Relaxed crystal structures

SiS (Cmc21), relaxed in r2SCAN+D4:
{"group": "Cmc2_1", "cell": {"a": 3.313, "b": 13.673, "c": 3.936}, "sites": [["Si", "4a", 0, 0.048, 0], ["S", "4a", 0, 0.3517, 0.4853]]}

AsP (P63mc), relaxed in r2SCAN+D4:
{"group": "P6_3mc", "cell": {"a": 3.457, "c": 8.747}, "sites": [["As", "2a", 0, 0, 0], ["P", "2b", "1/3", "2/3", 0.147]]}

AlBr (Cmcm), relaxed in r2SCAN+D4:
{"group": "Cmcm", "cell": {"a": 3.677, "b": 14.082, "c": 4.732}, "sites": [["Al", "4c", 0, 0.0371, 0.25], ["Br", "4c", 0, 0.658, 0.25]]}

GeS (Cmc21), relaxed in r2SCAN+D4:
{"group": "Cmc2_1", "cell": {"a": 3.602, "b": 10.858, "c": 4.426}, "sites": [["Ge", "4a", 0, 0.372, 0.132], ["S", "4a", 0, 0.1565, -0.0099]]}

AsP (Cmc21), relaxed in r2SCAN+D4:
{"group": "Cmc2_1", "cell": {"a": 3.481, "b": 10.935, "c": 4.553}, "sites": [["As", "4a", 0, 0.3572, 0.151], ["P", "4a", 0, 0.1505, -0.0029]]}

GeS (Cmc21), relaxed in r2SCAN+D4:
{"group": "Cmc2_1", "cell": {"a": 3.457, "b": 10.861, "c": 5.632}, "sites": [["Ge", "4a", 0, 0.3392, 0], ["S", "4a", 0, 0.3101, 0.4372]]}

GeS (Pnma), relaxed in r2SCAN+D4:
{"group": "Pnma", "cell": {"a": 8.302, "b": 3.593, "c": 5.636}, "sites": [["Ge", "4c", 0.1313, 0.25, 0.1656], ["S", "4c", 0.1772, 0.25, 0.5964]]}
